Computed properties of Sc2FeIn (P4/mmm)

The starting structure is a guess, made by putting other elements into another crystal's structure, and relaxing or resizing it with learned potentials.

We optimised the atoms and lattice with plane-wave r2SCAN in VASP, keeping the symmetry. We then ran the hybrid HSE06 (VASP) and PBEsol+SOC (VASP) on the result. For comparison we relaxed it with PBEsol (GPAW).

Computing times, on virtual CPUs of a shared Intel Xeon server
Method | k-points | One run
r2SCAN (VASP) | 12×12×5 | not given
r2SCAN (GPAW) | 12×12×5 | 65 s on 8 CPUs
PBEsol (GPAW) | 12×12×5 | 90 s on 2 CPUs
PBEsol+SOC (VASP) | 12×12×5 | not given
TASK (VASP) | 12×12×5 | not given
HSE06 (VASP) | 12×12×6 | not given
One run is the wall time to compute the 4-atom cell from scratch, at fixed geometry with those k-points, plus any analysis of its bands, orbitals and charges, which differs between methods. HSE06 (VASP) takes its exact exchange from every second k-point along each axis.

The properties listed below are for a state with no moment on Fe. The Fermi velocity is from interpolated bands, which at times puts it 10 to 20% too low. HSE06 tends to make a metal's bands too wide and its moments too large, so a GGA is often nearer to measurement. The density of states is a broadened average over interpolated bands, and can be 20% or more from the value at the Fermi level itself.

{"space_group": "P4/mmm (No. 123)", "abc_angstrom": [3.219, 3.219, 7.19], "angles": [90, 90, 90], "sites": [["Sc", "2g", 0, 0, 0.2048], ["Fe", "1c", 0.5, 0.5, 0], ["In", "1d", 0.5, 0.5, 0.5]]}

At 0 K, the machine-learned potential PET-OMat-S finds no imaginary vibration in a supercell of 64 atoms.

Property | r2SCAN | HSE06 | PBEsol | PBEsol+SOC
Formation energy (eV/atom) | −0.260 | n/a | −0.369 | n/a
Volume per atom (Å³) | 18.63 | n/a | 18.03 | n/a
Density of states at E_F (states/eV per atom) | 0.34 | 0.24 | 0.41 | 0.41
Mean Fermi velocity (10⁵ m/s) | 4.9 | 7.6 | 4.3 | n/a

It has no band gap in r2SCAN, and the states at the Fermi level are mainly Fe d and Sc d. It has none in HSE06 either.